Relaxed surfaces of YNi7O12 (Im-3)

Miller indices refer to the conventional cell with roughly a = 7.2 Å. A slab's termination, or an adsorbate's site, needn't be the most stable one. Unless it was free, the lattice is the bulk crystal's, which may come from another functional.

A (110) slab (28 Ni, 48 O and 4 Y atoms, net moment 26.4 μB), relaxed in r2SCAN with the first 30 atoms held:
80
Lattice="6.1904 0 0 -2.0635 11.6728 0 0 0 25.4089" pbc="T T F"
O 4.677 3.307 11.646
O 0.55 9.144 11.646
Ni 2.063 1.459 11.734
Ni 5.159 1.459 11.734
Ni 0 4.377 11.734
Ni 3.095 4.377 11.734
Ni 1.032 7.295 11.734
Ni 4.127 7.295 11.734
Ni -1.032 10.214 11.734
Ni 2.063 10.214 11.734
O 1.513 5.447 11.822
O 3.576 11.283 11.822
O 0.55 1.918 12.704
O 4.055 5.716 12.704
O 2.614 7.754 12.704
O -0.072 11.552 12.704
O 4.199 1.288 13.379
O 2.614 3.529 13.379
O 0.072 7.124 13.379
O -1.513 9.366 13.379
O 0.072 4.428 13.587
O 2.135 10.264 13.587
Y 0 0 14.261
Ni 3.095 0 14.261
Ni 1.032 2.918 14.261
Ni 4.127 2.918 14.261
Ni -1.032 5.836 14.261
Y 2.063 5.836 14.261
Ni 0 8.755 14.261
Ni 3.095 8.755 14.261
O 5.282 3.348 7.32
O 0.248 2.858 7.455
O 4.177 9.956 8.347
O 4.571 0.604 8.369
O 2.196 4.152 8.436
O 0.471 6.441 8.36
O 2.244 1.58 8.545
O 4.312 7.426 8.538
Ni 3.104 0.054 9.246
Ni 1.07 2.926 9.196
Ni 2.006 5.82 9.2
Ni -1.007 5.894 9.231
Ni 3.153 8.758 9.222
Ni 4.046 11.616 9.164
Y 4.007 2.823 9.298
Y -0.135 8.664 9.325
O -0.128 4.292 9.829
O 1.918 10.117 9.785
O -0.089 1.632 10
O 1.942 7.521 9.966
O -0.552 11.031 9.989
O 3.594 5.324 10.063
O 3.583 0.986 10.842
O 2.089 3.036 10.797
O -0.534 6.851 10.827
O 4.196 8.883 10.829
O 1.868 1.369 14.913
O 3.972 7.198 14.974
O 5.615 2.264 15.106
O 4.011 4.562 15.093
O 1.475 8.288 15.311
O -0.026 10.282 15.322
O 1.554 4.036 15.809
O 3.478 9.829 15.763
O -0.061 5.962 15.966
Ni 1.714 10.048 16.003
O 3.877 0.174 16.157
Ni 4.403 6.533 16.694
O 0.454 0.221 16.814
Ni 1.882 1.472 16.803
Ni 5.144 1.457 16.841
Ni 0.027 4.264 16.781
Ni 3.141 4.312 16.84
Ni -1.191 9.926 16.844
Ni 0.982 7.293 16.889
O 3.46 2.499 17.041
O 2.596 6.196 16.978
O -0.692 8.158 17.286
O 0.257 2.607 17.525
O 4.688 4.891 17.692

A (110) slab (28 Ni, 48 O and 4 Y atoms, net moment 25.2 μB), relaxed in r2SCAN with the first 42 atoms held:
80
Lattice="6.1904 0 0 -2.0635 11.6728 0 0 0 25.4089" pbc="T T F"
O 4.688 4.891 6.467
O 0.257 2.607 6.633
O -0.692 8.158 6.873
O 3.46 2.499 7.118
O 2.596 6.196 7.181
O 0.454 0.221 7.345
Ni 5.144 1.457 7.318
Ni 3.141 4.312 7.319
Ni 0.982 7.293 7.27
Ni -1.191 9.926 7.315
Ni 1.882 1.472 7.356
Ni 0.027 4.264 7.378
Ni 4.403 6.533 7.465
O 3.877 0.174 8.002
O -0.061 5.962 8.193
Ni 1.714 10.048 8.156
O 1.554 4.036 8.35
O 3.478 9.829 8.396
O 1.475 8.288 8.848
O -0.026 10.282 8.837
O 5.615 2.264 9.053
O 4.011 4.562 9.065
O 1.868 1.369 9.246
O 3.972 7.198 9.185
Y 0 0 9.898
Ni 3.095 0 9.898
Ni 1.032 2.918 9.898
Ni 4.127 2.918 9.898
Ni -1.032 5.836 9.898
Y 2.063 5.836 9.898
Ni 0 8.755 9.898
Ni 3.095 8.755 9.898
O 0.072 4.428 10.572
O 2.135 10.264 10.572
O 4.199 1.288 10.78
O 2.614 3.529 10.78
O 0.072 7.124 10.78
O -1.513 9.366 10.78
O 0.55 1.918 11.454
O 4.055 5.716 11.454
O 2.614 7.754 11.454
O -0.072 11.552 11.454
Ni 2.057 1.47 12.384
Ni 5.188 1.472 12.428
Ni 3.102 4.405 12.443
O 1.511 5.467 12.426
Ni 1.06 7.318 12.435
Ni 4.138 7.301 12.378
Ni -1.015 10.247 12.431
O 3.584 11.295 12.387
O 4.678 3.308 12.494
Ni 0 4.371 12.463
O 0.55 9.156 12.531
Ni 2.061 10.222 12.476
O 3.585 0.999 13.297
O 2.067 3.051 13.337
O -0.527 6.864 13.316
O 4.193 8.898 13.304
O 3.613 5.32 14.113
O -0.085 1.649 14.163
O 1.969 7.538 14.193
O -0.539 11.054 14.171
O -0.16 4.279 14.353
O 1.906 10.117 14.403
Y -0.126 8.679 14.828
Ni 3.112 0.074 14.909
Y 4.007 2.838 14.851
Ni 2.017 5.831 14.94
Ni -0.997 5.911 14.919
Ni 3.171 8.771 14.933
Ni 1.072 2.934 14.96
Ni 4.058 11.633 14.987
O 2.256 1.597 15.606
O 4.331 7.445 15.614
O 2.191 4.167 15.708
O 4.582 0.617 15.78
O 0.486 6.456 15.776
O 4.194 9.973 15.8
O 0.26 2.852 16.709
O 5.286 3.319 16.846

A (110) slab with C added as an adsorbate (1 C, 28 Ni, 48 O and 4 Y atoms, net moment 27.1 μB), relaxed in r2SCAN with the first 42 atoms held:
81
Lattice="6.1904 0 0 -2.0635 11.6728 0 0 0 25.4089" pbc="T T F"
O 4.688 4.891 6.467
O 0.257 2.607 6.633
O -0.692 8.158 6.873
O 3.46 2.499 7.118
O 2.596 6.196 7.181
O 0.454 0.221 7.345
Ni 5.144 1.457 7.318
Ni 3.141 4.312 7.319
Ni 0.982 7.293 7.27
Ni -1.191 9.926 7.315
Ni 1.882 1.472 7.356
Ni 0.027 4.264 7.378
Ni 4.403 6.533 7.465
O 3.877 0.174 8.002
O -0.061 5.962 8.193
Ni 1.714 10.048 8.156
O 1.554 4.036 8.35
O 3.478 9.829 8.396
O 1.475 8.288 8.848
O -0.026 10.282 8.837
O 5.615 2.264 9.053
O 4.011 4.562 9.065
O 1.868 1.369 9.246
O 3.972 7.198 9.185
Y 0 0 9.898
Ni 3.095 0 9.898
Ni 1.032 2.918 9.898
Ni 4.127 2.918 9.898
Ni -1.032 5.836 9.898
Y 2.063 5.836 9.898
Ni 0 8.755 9.898
Ni 3.095 8.755 9.898
O 0.072 4.428 10.572
O 2.135 10.264 10.572
O 4.199 1.288 10.78
O 2.614 3.529 10.78
O 0.072 7.124 10.78
O -1.513 9.366 10.78
O 0.55 1.918 11.454
O 4.055 5.716 11.454
O 2.614 7.754 11.454
O -0.072 11.552 11.454
O 3.579 11.312 12.334
Ni 2.072 1.494 12.358
Ni 3.096 4.416 12.418
O 1.501 5.485 12.416
Ni 1.055 7.323 12.432
Ni 4.136 7.319 12.366
Ni -1.023 10.259 12.437
Ni 5.193 1.468 12.465
O 4.69 3.303 12.477
Ni 0.007 4.367 12.464
O 0.552 9.157 12.547
Ni 2.066 10.221 12.478
O 2.008 3.101 13.246
O 3.591 1.079 13.344
O -0.539 6.884 13.316
O 4.168 8.917 13.289
O 3.584 5.258 14.15
O 1.989 7.522 14.182
O -0.525 11.073 14.191
O -0.163 1.6 14.273
O -0.19 4.279 14.369
O 1.91 10.13 14.411
Y 3.938 3.035 14.842
Y -0.094 8.657 14.831
Ni 3.08 0.112 14.924
Ni 1.044 2.902 14.916
Ni -1.015 5.917 14.91
Ni 3.188 8.747 14.929
Ni 1.98 5.82 14.952
Ni -2.036 11.538 15.128
O 2.305 1.654 15.533
O 4.319 7.417 15.605
O 2.068 4.156 15.735
O 0.463 6.482 15.764
O 4.29 9.862 15.83
O 4.599 0.337 16.036
C 5.271 1.309 16.74
O 4.77 2.443 16.891
O 0.24 0.92 17.003

A (110) slab with C added as an adsorbate (1 C, 28 Ni, 48 O and 4 Y atoms, net moment 19.9 μB), relaxed in r2SCAN with the first 42 atoms held:
81
Lattice="6.1904 0 0 -2.0635 11.6728 0 0 0 25.4089" pbc="T T F"
O 5.282 3.348 6.07
O 0.248 2.858 6.205
O 4.571 0.604 7.119
O 0.471 6.441 7.11
O 4.177 9.956 7.097
O 2.196 4.152 7.186
O 2.244 1.58 7.295
O 4.312 7.426 7.288
Ni 1.07 2.926 7.946
Ni 2.006 5.82 7.95
Ni 4.046 11.616 7.914
Ni 3.104 0.054 7.996
Y 4.007 2.823 8.048
Ni -1.007 5.894 7.981
Ni 3.153 8.758 7.972
Y -0.135 8.664 8.075
O 1.918 10.117 8.535
O -0.128 4.292 8.579
O 1.942 7.521 8.716
O -0.552 11.031 8.739
O -0.089 1.632 8.75
O 3.594 5.324 8.813
O 2.089 3.036 9.547
O 3.583 0.986 9.592
O -0.534 6.851 9.577
O 4.196 8.883 9.579
O 4.677 3.307 10.396
O 0.55 9.144 10.396
Ni 2.063 1.459 10.484
Ni 5.159 1.459 10.484
Ni 0 4.377 10.484
Ni 3.095 4.377 10.484
Ni 1.032 7.295 10.484
Ni 4.127 7.295 10.484
Ni -1.032 10.214 10.484
Ni 2.063 10.214 10.484
O 1.513 5.447 10.572
O 3.576 11.283 10.572
O 0.55 1.918 11.454
O 4.055 5.716 11.454
O 2.614 7.754 11.454
O -0.072 11.552 11.454
O 4.024 1.362 12.082
O 2.551 3.528 12.192
O -1.435 9.388 12.202
O 0.126 7.137 12.279
O 2.127 10.335 12.347
O 0.137 4.464 12.355
Y 6.093 0.034 12.903
Y 2.108 5.778 12.897
Ni 3.002 0.095 13.016
Ni 4.059 2.932 12.969
Ni 3.184 8.707 13.045
Ni 0.998 2.866 13.071
Ni -1.016 5.803 13.054
Ni 0.046 8.786 13.105
O 1.712 1.23 13.745
O 5.551 2.235 13.786
O 3.995 7.072 13.835
O 3.993 4.52 13.851
O 0.082 10.374 14.108
O 1.53 8.335 14.181
O 4.166 0.219 14.541
O 0.228 5.805 14.491
O 3.632 9.872 14.577
Ni 1.831 10.102 14.712
O 1.524 3.69 14.873
Ni -0.963 9.348 15.33
Ni 4.859 1.726 15.432
Ni -0.035 4.39 15.576
Ni 3.173 4.365 15.642
Ni 1.011 7.11 15.604
O 2.528 6.116 15.828
Ni 4.194 6.835 15.753
Ni 1.584 2.258 16.073
O 3.394 2.555 16.13
O -0.576 7.851 16.239
O -0.158 2.744 16.417
O 4.708 5.108 16.374
C 1.632 0.871 17.142
O -0.386 11.611 17.79

A (110) slab with O added as an adsorbate (28 Ni, 49 O and 4 Y atoms, net moment 24 μB), relaxed in r2SCAN with the first 42 atoms held:
81
Lattice="6.1904 0 0 -2.0635 11.6728 0 0 0 25.4089" pbc="T T F"
O 5.282 3.348 6.07
O 0.248 2.858 6.205
O 4.571 0.604 7.119
O 0.471 6.441 7.11
O 4.177 9.956 7.097
O 2.196 4.152 7.186
O 2.244 1.58 7.295
O 4.312 7.426 7.288
Ni 1.07 2.926 7.946
Ni 2.006 5.82 7.95
Ni 4.046 11.616 7.914
Ni 3.104 0.054 7.996
Y 4.007 2.823 8.048
Ni -1.007 5.894 7.981
Ni 3.153 8.758 7.972
Y -0.135 8.664 8.075
O 1.918 10.117 8.535
O -0.128 4.292 8.579
O 1.942 7.521 8.716
O -0.552 11.031 8.739
O -0.089 1.632 8.75
O 3.594 5.324 8.813
O 2.089 3.036 9.547
O 3.583 0.986 9.592
O -0.534 6.851 9.577
O 4.196 8.883 9.579
O 4.677 3.307 10.396
O 0.55 9.144 10.396
Ni 2.063 1.459 10.484
Ni 5.159 1.459 10.484
Ni 0 4.377 10.484
Ni 3.095 4.377 10.484
Ni 1.032 7.295 10.484
Ni 4.127 7.295 10.484
Ni -1.032 10.214 10.484
Ni 2.063 10.214 10.484
O 1.513 5.447 10.572
O 3.576 11.283 10.572
O 0.55 1.918 11.454
O 4.055 5.716 11.454
O 2.614 7.754 11.454
O -0.072 11.552 11.454
O 4.015 1.368 12.049
O -1.461 9.307 12.129
O 2.562 3.602 12.19
O 0.169 7.101 12.262
O 0.058 4.422 12.353
O 2.229 10.356 12.354
Ni 3.111 0.066 12.988
Ni 0.985 2.91 13.044
Ni 4.088 2.916 12.982
Ni -1.032 5.845 13.005
Ni 3.124 8.742 13.038
Ni 0.052 8.78 13.017
Y -1.929 11.641 13.024
Y 2.064 5.802 13.117
O 1.9 1.406 13.687
O 3.917 7.129 13.699
O 5.564 2.111 13.806
O 0.024 10.434 13.806
O 4.079 4.517 13.889
O 1.486 8.331 14.128
O 1.475 4.008 14.568
O 3.474 9.92 14.551
O -0.09 6.129 14.791
Ni 1.647 10.104 14.916
O 3.774 0.233 15.109
Ni 4.258 6.405 15.396
Ni 0.18 7.918 15.445
Ni 2.038 1.328 15.582
Ni 5.131 1.495 15.639
Ni 3.1 4.225 15.594
Ni -0.013 4.342 15.595
O 2.543 5.98 15.567
O 0.504 0.192 15.675
O 3.483 2.471 15.902
Ni -1.459 9.945 15.866
O 0.357 9.584 16.16
O 0.172 2.717 16.255
O -1.405 8.048 16.251
O 4.621 4.888 16.471

A (110) slab with O added as an adsorbate (28 Ni, 49 O and 4 Y atoms, net moment 21.9 μB), relaxed in r2SCAN with the first 42 atoms held:
81
Lattice="6.1904 0 0 -2.0635 11.6728 0 0 0 25.4089" pbc="T T F"
O 5.282 3.348 6.07
O 0.248 2.858 6.205
O 4.571 0.604 7.119
O 0.471 6.441 7.11
O 4.177 9.956 7.097
O 2.196 4.152 7.186
O 2.244 1.58 7.295
O 4.312 7.426 7.288
Ni 1.07 2.926 7.946
Ni 2.006 5.82 7.95
Ni 4.046 11.616 7.914
Ni 3.104 0.054 7.996
Y 4.007 2.823 8.048
Ni -1.007 5.894 7.981
Ni 3.153 8.758 7.972
Y -0.135 8.664 8.075
O 1.918 10.117 8.535
O -0.128 4.292 8.579
O 1.942 7.521 8.716
O -0.552 11.031 8.739
O -0.089 1.632 8.75
O 3.594 5.324 8.813
O 2.089 3.036 9.547
O 3.583 0.986 9.592
O -0.534 6.851 9.577
O 4.196 8.883 9.579
O 4.677 3.307 10.396
O 0.55 9.144 10.396
Ni 2.063 1.459 10.484
Ni 5.159 1.459 10.484
Ni 0 4.377 10.484
Ni 3.095 4.377 10.484
Ni 1.032 7.295 10.484
Ni 4.127 7.295 10.484
Ni -1.032 10.214 10.484
Ni 2.063 10.214 10.484
O 1.513 5.447 10.572
O 3.576 11.283 10.572
O 0.55 1.918 11.454
O 4.055 5.716 11.454
O 2.614 7.754 11.454
O -0.072 11.552 11.454
O 4.21 1.301 12.109
O 2.589 3.485 12.104
O 0.122 7.151 12.238
O -1.439 9.394 12.224
O 0.069 4.448 12.336
O 2.153 10.267 12.346
Ni 4.142 2.949 12.928
Ni 3.064 0.055 13.022
Ni 1.025 2.929 13.021
Y 2.101 5.763 12.972
Ni -1.035 5.878 13.031
Ni 3.141 8.709 12.975
Y 6.134 0.041 13.104
Ni -0.014 8.72 13.183
O 1.866 1.365 13.701
O 3.898 7.137 13.677
O 5.602 2.3 13.812
O 4.033 4.574 13.799
O 1.519 8.267 14.151
O 3.547 9.841 14.428
O 0.231 5.898 14.544
O -0.09 10.088 14.452
O 1.665 3.976 14.561
O 4.023 0.143 14.689
Ni 1.755 10 14.755
Ni -1.361 9.024 15.426
O 0.335 0.483 15.474
Ni 1.751 1.596 15.543
Ni 5.076 1.572 15.536
Ni 0.17 4.368 15.505
Ni 3.26 4.275 15.563
Ni 1.219 7.104 15.674
O 3.432 2.463 15.838
O 2.663 5.974 15.982
O 0.254 2.734 16.262
Ni 4.312 6.726 16.282
O 4.837 4.956 16.37
O -0.32 7.826 16.357
O 3.546 8.3 16.414

A (110) slab (28 Ni, 48 O and 4 Y atoms, net moment 25.4 μB), relaxed in r2SCAN with the first 42 atoms held:
80
Lattice="6.1904 0 0 -2.0635 11.6728 0 0 0 25.4089" pbc="T T F"
O 5.282 3.348 6.07
O 0.248 2.858 6.205
O 4.571 0.604 7.119
O 0.471 6.441 7.11
O 4.177 9.956 7.097
O 2.196 4.152 7.186
O 2.244 1.58 7.295
O 4.312 7.426 7.288
Ni 1.07 2.926 7.946
Ni 2.006 5.82 7.95
Ni 4.046 11.616 7.914
Ni 3.104 0.054 7.996
Y 4.007 2.823 8.048
Ni -1.007 5.894 7.981
Ni 3.153 8.758 7.972
Y -0.135 8.664 8.075
O 1.918 10.117 8.535
O -0.128 4.292 8.579
O 1.942 7.521 8.716
O -0.552 11.031 8.739
O -0.089 1.632 8.75
O 3.594 5.324 8.813
O 2.089 3.036 9.547
O 3.583 0.986 9.592
O -0.534 6.851 9.577
O 4.196 8.883 9.579
O 4.677 3.307 10.396
O 0.55 9.144 10.396
Ni 2.063 1.459 10.484
Ni 5.159 1.459 10.484
Ni 0 4.377 10.484
Ni 3.095 4.377 10.484
Ni 1.032 7.295 10.484
Ni 4.127 7.295 10.484
Ni -1.032 10.214 10.484
Ni 2.063 10.214 10.484
O 1.513 5.447 10.572
O 3.576 11.283 10.572
O 0.55 1.918 11.454
O 4.055 5.716 11.454
O 2.614 7.754 11.454
O -0.072 11.552 11.454
O 2.581 3.486 12.146
O 4.179 1.282 12.151
O -1.456 9.358 12.186
O 0.116 4.453 12.347
O 0.169 7.108 12.261
O 2.15 10.281 12.348
Y 2.135 5.764 12.926
Ni 3.042 0.076 13.048
Y 6.163 0.054 12.995
Ni 1.013 2.934 13.05
Ni 4.117 2.911 12.992
Ni -1.005 5.833 13.008
Ni 3.159 8.729 13.022
Ni 0.028 8.748 13.087
O 1.823 1.39 13.709
O 3.999 7.17 13.733
O 5.613 2.245 13.832
O 4.024 4.565 13.814
O 1.536 8.329 14.105
O 0.015 10.314 14.104
O 3.529 9.851 14.51
O 1.573 4.092 14.585
Ni 1.765 10.086 14.738
O -0.056 5.973 14.769
O 3.914 0.21 14.867
Ni 4.436 6.555 15.473
Ni 1.879 1.516 15.593
Ni 5.153 1.514 15.592
Ni 0.082 4.324 15.594
Ni 3.173 4.359 15.592
Ni 1.036 7.3 15.638
Ni -1.162 9.983 15.61
O 0.476 0.25 15.657
O 3.457 2.539 15.774
O 2.643 6.236 15.81
O -0.646 8.197 16.004
O 0.286 2.685 16.279
O 4.719 4.918 16.472

A (110) slab with H added as an adsorbate (1 H, 28 Ni, 48 O and 4 Y atoms, net moment 26 μB), relaxed in r2SCAN with the first 42 atoms held:
81
Lattice="6.1904 0 0 -2.0635 11.6728 0 0 0 25.4089" pbc="T T F"
O 4.688 4.891 6.467
O 0.257 2.607 6.633
O -0.692 8.158 6.873
O 3.46 2.499 7.118
O 2.596 6.196 7.181
O 0.454 0.221 7.345
Ni 5.144 1.457 7.318
Ni 3.141 4.312 7.319
Ni 0.982 7.293 7.27
Ni -1.191 9.926 7.315
Ni 1.882 1.472 7.356
Ni 0.027 4.264 7.378
Ni 4.403 6.533 7.465
O 3.877 0.174 8.002
O -0.061 5.962 8.193
Ni 1.714 10.048 8.156
O 1.554 4.036 8.35
O 3.478 9.829 8.396
O 1.475 8.288 8.848
O -0.026 10.282 8.837
O 5.615 2.264 9.053
O 4.011 4.562 9.065
O 1.868 1.369 9.246
O 3.972 7.198 9.185
Y 0 0 9.898
Ni 3.095 0 9.898
Ni 1.032 2.918 9.898
Ni 4.127 2.918 9.898
Ni -1.032 5.836 9.898
Y 2.063 5.836 9.898
Ni 0 8.755 9.898
Ni 3.095 8.755 9.898
O 0.072 4.428 10.572
O 2.135 10.264 10.572
O 4.199 1.288 10.78
O 2.614 3.529 10.78
O 0.072 7.124 10.78
O -1.513 9.366 10.78
O 0.55 1.918 11.454
O 4.055 5.716 11.454
O 2.614 7.754 11.454
O -0.072 11.552 11.454
O 1.552 5.467 12.277
Ni 2.067 1.463 12.398
Ni 5.188 1.468 12.427
Ni 1.061 7.293 12.422
Ni 4.14 7.299 12.363
Ni -1.015 10.237 12.427
O 3.579 11.281 12.442
Ni 0.043 4.401 12.459
Ni 3.121 4.4 12.467
O 0.542 9.134 12.52
Ni 2.05 10.203 12.483
O 4.712 3.322 12.59
O 3.594 0.956 13.295
O -0.539 6.828 13.306
O 4.197 8.879 13.304
O 2.126 3.036 13.403
O -0.085 1.642 14.137
O 1.984 7.46 14.141
O 3.596 5.175 14.227
O -0.528 11.054 14.154
O 0.05 4.412 14.354
O 1.863 10.047 14.414
Y 4.062 2.765 14.849
Y -0.159 8.667 14.809
Ni 3.124 0.032 14.925
Ni -1.005 5.905 14.935
Ni 3.142 8.731 14.923
Ni 4.063 11.606 14.943
Ni 1.094 2.888 15
Ni 2.013 5.866 15.047
O 2.311 1.562 15.624
O 4.26 7.391 15.625
O 4.61 0.57 15.769
O 0.475 6.539 15.84
O 4.19 9.943 15.756
O 2.228 4.225 15.996
O 0.216 2.767 16.721
O 5.253 3.305 16.853
H 1.858 4.244 16.887

A (110) slab with CO added as an adsorbate (1 C, 28 Ni, 49 O and 4 Y atoms, net moment 24.6 μB), relaxed in r2SCAN with the first 42 atoms held:
82
Lattice="6.1904 0 0 -2.0635 11.6728 0 0 0 25.4089" pbc="T T F"
O 4.688 4.891 6.467
O 0.257 2.607 6.633
O -0.692 8.158 6.873
O 3.46 2.499 7.118
O 2.596 6.196 7.181
O 0.454 0.221 7.345
Ni 5.144 1.457 7.318
Ni 3.141 4.312 7.319
Ni 0.982 7.293 7.27
Ni -1.191 9.926 7.315
Ni 1.882 1.472 7.356
Ni 0.027 4.264 7.378
Ni 4.403 6.533 7.465
O 3.877 0.174 8.002
O -0.061 5.962 8.193
Ni 1.714 10.048 8.156
O 1.554 4.036 8.35
O 3.478 9.829 8.396
O 1.475 8.288 8.848
O -0.026 10.282 8.837
O 5.615 2.264 9.053
O 4.011 4.562 9.065
O 1.868 1.369 9.246
O 3.972 7.198 9.185
Y 0 0 9.898
Ni 3.095 0 9.898
Ni 1.032 2.918 9.898
Ni 4.127 2.918 9.898
Ni -1.032 5.836 9.898
Y 2.063 5.836 9.898
Ni 0 8.755 9.898
Ni 3.095 8.755 9.898
O 0.072 4.428 10.572
O 2.135 10.264 10.572
O 4.199 1.288 10.78
O 2.614 3.529 10.78
O 0.072 7.124 10.78
O -1.513 9.366 10.78
O 0.55 1.918 11.454
O 4.055 5.716 11.454
O 2.614 7.754 11.454
O -0.072 11.552 11.454
O 3.639 11.342 12.24
Ni 2.042 1.49 12.362
Ni 5.166 1.471 12.447
O 4.657 3.292 12.447
Ni 3.051 4.416 12.425
Ni 4.134 7.326 12.361
Ni -0.977 10.232 12.441
Ni -0.022 4.354 12.475
O 1.456 5.501 12.529
Ni 1.047 7.356 12.473
Ni 2.171 10.263 12.471
O 0.631 9.196 12.701
O 3.555 1.085 13.326
O 1.899 3.056 13.312
O 4.1 8.928 13.25
O -0.558 6.927 13.354
O 3.565 5.26 14.133
O -0.561 10.96 14.182
O 5.861 1.545 14.346
O 1.959 7.557 14.257
O -0.271 4.22 14.365
O 2.29 10.416 14.37
Y 3.858 2.978 14.735
Ni 3.025 0.052 14.927
Ni 1.953 5.799 14.917
Ni 5.145 5.873 14.908
Ni 3.214 8.716 14.945
Ni 0.933 2.858 14.982
Y -0.108 8.601 15.01
Ni 4.034 11.438 15.032
O 2.194 1.565 15.577
O 4.305 7.381 15.638
O 2.058 4.126 15.677
O 0.44 6.399 15.772
O 4.266 9.845 15.886
C 1.339 10.852 16.581
O 0.145 2.765 16.719
O 4.228 0.062 16.758
O 5.099 3.024 16.804
O 0.936 9.77 16.942

A (110) slab with CO added as an adsorbate (1 C, 28 Ni, 49 O and 4 Y atoms, net moment 23.4 μB), relaxed in r2SCAN with the first 42 atoms held:
82
Lattice="6.1904 0 0 -2.0635 11.6728 0 0 0 25.4089" pbc="T T F"
O 5.282 3.348 6.07
O 0.248 2.858 6.205
O 4.571 0.604 7.119
O 0.471 6.441 7.11
O 4.177 9.956 7.097
O 2.196 4.152 7.186
O 2.244 1.58 7.295
O 4.312 7.426 7.288
Ni 1.07 2.926 7.946
Ni 2.006 5.82 7.95
Ni 4.046 11.616 7.914
Ni 3.104 0.054 7.996
Y 4.007 2.823 8.048
Ni -1.007 5.894 7.981
Ni 3.153 8.758 7.972
Y -0.135 8.664 8.075
O 1.918 10.117 8.535
O -0.128 4.292 8.579
O 1.942 7.521 8.716
O -0.552 11.031 8.739
O -0.089 1.632 8.75
O 3.594 5.324 8.813
O 2.089 3.036 9.547
O 3.583 0.986 9.592
O -0.534 6.851 9.577
O 4.196 8.883 9.579
O 4.677 3.307 10.396
O 0.55 9.144 10.396
Ni 2.063 1.459 10.484
Ni 5.159 1.459 10.484
Ni 0 4.377 10.484
Ni 3.095 4.377 10.484
Ni 1.032 7.295 10.484
Ni 4.127 7.295 10.484
Ni -1.032 10.214 10.484
Ni 2.063 10.214 10.484
O 1.513 5.447 10.572
O 3.576 11.283 10.572
O 0.55 1.918 11.454
O 4.055 5.716 11.454
O 2.614 7.754 11.454
O -0.072 11.552 11.454
O 4.183 1.288 12.143
O 2.58 3.494 12.141
O -1.45 9.368 12.181
O 0.107 4.453 12.347
O 0.171 7.116 12.27
O 2.159 10.288 12.354
Y 2.129 5.76 12.918
Y 0.02 0.042 13.019
Ni 3.057 0.067 13.039
Ni 1.009 2.936 13.046
Ni 4.117 2.911 12.987
Ni -1.012 5.833 13.007
Ni 3.167 8.732 13.031
Ni 0.032 8.773 13.09
O 1.847 1.403 13.684
O 3.973 7.149 13.716
O 5.608 2.237 13.833
O 4.016 4.563 13.82
O 1.536 8.36 14.116
O 0.027 10.355 14.08
O 3.557 9.865 14.541
O 1.556 4.096 14.59
O -0.08 5.985 14.776
Ni 1.76 10.111 14.755
O 3.856 0.235 14.941
Ni 4.399 6.556 15.452
O 0.429 0.26 15.575
Ni 1.909 1.506 15.581
Ni 5.117 1.534 15.599
Ni 0.059 4.331 15.603
Ni 3.15 4.372 15.597
Ni 1.006 7.324 15.618
O 3.462 2.564 15.808
O 2.609 6.251 15.809
Ni -1.271 10.045 15.77
O -0.749 8.195 15.943
O 0.256 2.693 16.267
O 4.694 4.935 16.476
C -0.255 10.263 17.22
O 0.332 10.346 18.186

A (110) slab with CO added as an adsorbate (1 C, 28 Ni, 49 O and 4 Y atoms, net moment 25.3 μB), relaxed in r2SCAN with the first 42 atoms held:
82
Lattice="6.1904 0 0 -2.0635 11.6728 0 0 0 25.4089" pbc="T T F"
O 5.282 3.348 6.07
O 0.248 2.858 6.205
O 4.571 0.604 7.119
O 0.471 6.441 7.11
O 4.177 9.956 7.097
O 2.196 4.152 7.186
O 2.244 1.58 7.295
O 4.312 7.426 7.288
Ni 1.07 2.926 7.946
Ni 2.006 5.82 7.95
Ni 4.046 11.616 7.914
Ni 3.104 0.054 7.996
Y 4.007 2.823 8.048
Ni -1.007 5.894 7.981
Ni 3.153 8.758 7.972
Y -0.135 8.664 8.075
O 1.918 10.117 8.535
O -0.128 4.292 8.579
O 1.942 7.521 8.716
O -0.552 11.031 8.739
O -0.089 1.632 8.75
O 3.594 5.324 8.813
O 2.089 3.036 9.547
O 3.583 0.986 9.592
O -0.534 6.851 9.577
O 4.196 8.883 9.579
O 4.677 3.307 10.396
O 0.55 9.144 10.396
Ni 2.063 1.459 10.484
Ni 5.159 1.459 10.484
Ni 0 4.377 10.484
Ni 3.095 4.377 10.484
Ni 1.032 7.295 10.484
Ni 4.127 7.295 10.484
Ni -1.032 10.214 10.484
Ni 2.063 10.214 10.484
O 1.513 5.447 10.572
O 3.576 11.283 10.572
O 0.55 1.918 11.454
O 4.055 5.716 11.454
O 2.614 7.754 11.454
O -0.072 11.552 11.454
O 4.223 1.285 12.185
O 2.604 3.478 12.179
O 0.132 7.126 12.228
O -1.456 9.38 12.173
O 0.099 4.429 12.344
O 2.158 10.299 12.339
Y 6.174 0.05 12.937
Ni 3.063 0.055 13.014
Y 2.083 5.728 12.986
Ni -1.023 5.839 13.033
Ni 3.147 8.744 13.004
Ni 1.031 2.903 13.051
Ni 4.151 2.919 13.051
Ni 0.015 8.752 13.07
O 1.836 1.33 13.663
O 3.966 7.175 13.743
O 5.665 2.252 13.902
O 4.041 4.581 13.866
O 1.509 8.328 14.103
O 0.012 10.315 14.086
O 0.148 5.905 14.512
O 3.525 9.887 14.514
O 1.576 3.924 14.612
Ni 1.746 10.072 14.735
O 3.916 0.185 14.914
Ni 2.212 1.268 15.516
Ni 0.118 4.42 15.515
Ni 3.168 4.349 15.593
Ni 4.028 7.23 15.552
Ni 0.896 7.263 15.584
Ni -1.158 10.112 15.621
Ni 5.22 1.479 15.656
O 3.578 2.505 15.706
O 2.562 6.241 15.731
O 0.606 0.299 15.821
O -0.738 8.252 15.927
O -0.043 2.986 16.715
O 4.85 4.738 16.677
C 5.168 3.628 17.405
O 4.681 3.293 18.438
